Relaxed crystal structures

Ag2MgSnSe4 (I-4), relaxed in r2SCAN+rVV10:
{"group": "I-4", "cell": {"a": 6.076, "c": 11.685}, "sites": [["Ag", "2a", 0, 0, 0], ["Ag", "2c", 0, 0.5, 0.25], ["Mg", "2d", 0, 0.5, 0.75], ["Sn", "2b", 0, 0, 0.5], ["Se", "8g", 0.2622, 0.2527, 0.1255]]}

Ag2CdSnS4 (I-4), relaxed in r2SCAN+rVV10:
{"group": "I-4", "cell": {"a": 5.851, "c": 11.32}, "sites": [["Ag", "2a", 0, 0, 0], ["Ag", "2c", 0, 0.5, 0.25], ["Cd", "2d", 0, 0.5, 0.75], ["Sn", "2b", 0, 0, 0.5], ["S", "8g", 0.2602, 0.2603, 0.1215]]}

AgCdAuSnS4 (I-4), relaxed in r2SCAN+rVV10:
{"group": "I-4", "cell": {"a": 5.818, "c": 11.345}, "sites": [["Ag", "2a", 0, 0, 0], ["Au", "2c", 0, 0.5, 0.25], ["Cd", "2d", 0, 0.5, 0.75], ["Sn", "2b", 0, 0, 0.5], ["S", "8g", 0.2561, 0.262, 0.1227]]}

Ag2BeSnSe4 (I-4), relaxed in r2SCAN+rVV10:
{"group": "I-4", "cell": {"a": 5.965, "c": 10.845}, "sites": [["Ag", "2a", 0, 0, 0], ["Ag", "2c", 0, 0.5, 0.25], ["Be", "2d", 0, 0.5, 0.75], ["Sn", "2b", 0, 0, 0.5], ["Se", "8g", 0.2841, 0.227, 0.1373]]}

Ag2CdSnSe2S2 (C2), relaxed in r2SCAN+rVV10:
{"group": "I2", "cell": {"a": 6.052, "b": 11.584, "c": 5.882, "beta": 89.29}, "sites": [["Ag", "2a", 0, 0, 0], ["Sn", "2a", 0, 0.517, 0], ["Ag", "2b", 0.5, 0.2869, 0], ["Cd", "2b", 0.5, 0.7677, 0], ["Se", "4c", 0.2589, 0.1385, 0.2438], ["S", "4c", 0.73, 0.894, 0.2603]]}

Ag2CdSnSe4 (Pc), relaxed in r2SCAN+rVV10:
{"group": "Pn", "cell": {"a": 8.537, "b": 7.354, "c": 7.026, "beta": 90.15}, "sites": [["Ag", "2a", 0.25, 0.3298, 0], ["Cd", "2a", 0.7398, 0.3215, -0.0108], ["Ag", "2a", -0.0039, 0.8466, -0.0171], ["Sn", "2a", 0.494, 0.8255, -0.0137], ["Se", "2a", 0.2418, 0.3344, 0.3714], ["Se", "2a", 0.7474, 0.3335, 0.3671], ["Se", "2a", -0.0096, 0.8499, 0.3598], ["Se", "2a", 0.4982, 0.8199, 0.349]]}

Ag2CdSnSe2S2 (P2/m), relaxed in r2SCAN+rVV10:
{"group": "P2/m", "cell": {"a": 6.757, "b": 3.828, "c": 6.848, "beta": 109.91}, "sites": [["Sn", "1a", 0, 0, 0], ["Cd", "1e", 0.5, 0.5, 0], ["Ag", "1g", 0.5, 0, 0.5], ["Ag", "1f", 0, 0.5, 0.5], ["S", "2n", 0.2444, 0.5, 0.2324], ["Se", "2m", 0.7569, 0, 0.2518]]}
